Relaxed structures from a DFT study of one Mo atom on free-standing graphene with a six-atom hole (one ring)

They can include metastable forms and reference structures, such as a clean host or a free molecule. Learned potentials proposed many of the starting structures, and made any amorphous part.

A slab (C66Mo, net moment 5 μB), relaxed in r2SCAN+rVV10:
67
Lattice="14.7285 0 0 -7.3642 12.7552 0 0 0 14" pbc="T T F"
Mo 14.086 0.068 6.998
C 3.698 0.71 7.024
C 6.15 0.71 7.023
C 8.594 0.709 7.012
C 11.049 0.715 7
C 12.305 1.345 6.992
C 2.533 1.437 7.024
C 4.926 1.426 7.028
C 7.37 1.421 7.018
C 9.82 1.42 7.002
C -0.021 2.705 6.998
C 2.447 2.811 7.023
C 4.914 2.84 7.03
C 7.367 2.844 7.015
C 9.819 2.834 6.993
C 12.282 2.77 6.983
C -1.203 3.478 6.985
C 1.179 3.476 7.01
C 3.684 3.539 7.028
C 11.057 3.515 6.981
C 6.143 3.556 7.022
C 8.593 3.553 6.999
C -1.218 4.915 6.98
C 1.214 4.916 7.006
C 11.052 4.945 6.973
C 3.684 4.963 7.023
C 6.141 4.976 7.015
C 8.591 4.972 6.99
C -2.446 5.644 6.971
C -0.001 5.638 6.991
C 2.448 5.652 7.015
C 4.91 5.686 7.02
C 7.366 5.689 7
C 9.824 5.675 6.976
C -2.451 7.068 6.972
C 0.005 7.066 6.991
C 2.461 7.08 7.012
C 4.918 7.112 7.014
C 7.364 7.117 6.994
C 9.814 7.1 6.972
C -3.678 7.79 6.97
C -1.22 7.779 6.982
C 1.229 7.783 7.004
C 3.689 7.812 7.015
C 6.146 7.841 7.004
C 8.581 7.832 6.981
C -3.674 9.212 6.978
C -1.217 9.198 6.991
C 1.233 9.203 7.007
C 3.699 9.245 7.012
C 6.163 9.28 7.001
C 8.554 9.27 6.982
C -4.912 9.938 6.983
C -2.446 9.913 6.99
C 0.006 9.911 7.003
C 2.459 9.924 7.012
C 4.924 9.995 7.008
C 7.357 10.029 6.991
C -4.825 11.309 6.997
C -2.436 11.327 7.006
C 0.009 11.334 7.011
C 2.46 11.337 7.012
C 4.952 11.425 7.006
C -3.666 12.044 7.01
C -1.214 12.045 7.015
C 1.231 12.047 7.013
C 3.689 12.045 7.007

A slab (C66Mo), relaxed in r2SCAN+rVV10:
67
Lattice="14.7285 0 0 -7.3642 12.7552 0 0 0 14" pbc="T T F"
Mo -0.301 0.6 0.039
C 3.566 0.731 0.027
C 6.085 0.72 0.031
C 8.577 0.725 0.039
C 11.085 0.747 0.041
C 2.299 1.384 0.035
C 4.831 1.421 0.033
C 7.328 1.422 0.037
C 9.821 1.433 0.039
C 12.335 1.438 0.038
C -0.081 2.784 0.037
C 2.377 2.794 0.042
C 4.848 2.833 0.042
C 7.321 2.841 0.039
C 9.789 2.846 0.035
C 12.242 2.841 0.032
C 1.141 3.517 0.041
C 3.613 3.526 0.045
C 6.087 3.543 0.043
C 8.552 3.548 0.036
C -1.254 3.558 0.032
C 11.014 3.552 0.03
C 1.175 4.95 0.041
C -1.257 4.974 0.027
C 6.093 4.96 0.046
C 8.552 4.964 0.033
C 11.015 4.97 0.023
C -2.486 5.681 0.02
C -0.034 5.682 0.032
C 2.411 5.67 0.048
C 7.323 5.667 0.039
C 9.786 5.674 0.024
C -2.482 7.096 0.014
C -0.024 7.104 0.03
C 2.429 7.099 0.049
C 7.329 7.089 0.037
C 9.79 7.087 0.017
C -3.709 7.798 0.01
C -1.251 7.811 0.018
C 1.203 7.816 0.039
C 6.107 7.802 0.047
C 8.558 7.787 0.024
C -3.7 9.215 0.007
C -1.247 9.227 0.017
C 1.212 9.234 0.039
C 6.116 9.236 0.045
C 8.564 9.211 0.019
C 7.348 9.847 0.032
C -4.935 9.922 0.009
C -2.481 9.933 0.01
C -0.018 9.938 0.027
C 2.447 9.951 0.047
C -4.887 11.294 0.01
C -2.491 11.348 0.014
C -0.018 11.359 0.029
C 2.466 11.366 0.045
C 4.967 11.413 0.048
C -3.741 12.055 0.016
C -1.258 12.06 0.024
C 1.22 12.066 0.038
C 3.721 12.072 0.046
C 3.631 4.955 0.05
C 4.862 5.671 0.051
C 4.874 7.094 0.053
C 3.658 7.819 0.053
C 3.675 9.254 0.052
C 4.907 9.997 0.051

A slab (C66Mo), relaxed in r2SCAN+rVV10:
67
Lattice="14.7285 0 0 -7.3642 12.7552 0 0 0 14" pbc="T T F"
C 3.691 0.707 7.003
C 6.144 0.706 6.999
C 8.589 0.704 6.995
C 11.046 0.706 6.994
C 12.308 1.327 6.995
C 2.532 1.442 7.001
C 4.921 1.424 7
C 7.365 1.417 6.996
C 9.817 1.414 6.994
C -0.014 2.721 6.997
C 2.445 2.814 6.998
C 4.911 2.837 6.997
C 7.364 2.84 6.996
C 9.816 2.828 6.995
C 12.282 2.755 6.996
C -1.208 3.47 6.997
C 1.182 3.481 6.997
C 3.683 3.539 6.997
C 8.59 3.548 6.995
C 11.056 3.506 6.996
C 6.14 3.553 6.996
C -1.224 4.91 6.997
C 1.21 4.919 6.996
C 11.047 4.939 6.998
C 3.68 4.961 6.995
C 6.137 4.972 6.995
C 8.586 4.968 6.997
C -2.453 5.639 6.998
C -0.008 5.634 6.997
C 2.443 5.651 6.995
C 4.906 5.683 6.995
C 7.362 5.686 6.996
C 9.818 5.671 6.998
C -2.46 7.065 7
C -0.005 7.062 6.997
C 2.453 7.076 6.994
C 4.911 7.107 6.994
C 7.357 7.114 6.997
C 9.805 7.099 7.001
C -3.688 7.788 7.002
C -1.23 7.775 7
C 1.219 7.779 6.995
C 3.68 7.806 6.994
C 6.139 7.836 6.996
C 8.571 7.834 7
C -3.687 9.212 7.004
C -1.228 9.195 7.001
C 1.222 9.198 6.996
C 3.687 9.236 6.994
C 6.154 9.273 6.996
C 8.536 9.275 7.002
C -4.925 9.941 7.005
C -2.457 9.911 7.003
C -0.004 9.907 6.998
C 2.448 9.917 6.994
C 4.91 9.981 6.994
C 7.337 10.046 6.999
C -4.838 11.314 7.006
C -2.444 11.325 7.003
C 0 11.33 6.998
C 2.45 11.33 6.994
C 4.935 11.406 6.995
C -3.674 12.041 7.005
C -1.222 12.042 7
C 1.223 12.042 6.995
C 3.678 12.036 6.994
Mo 6.716 12.687 6.997
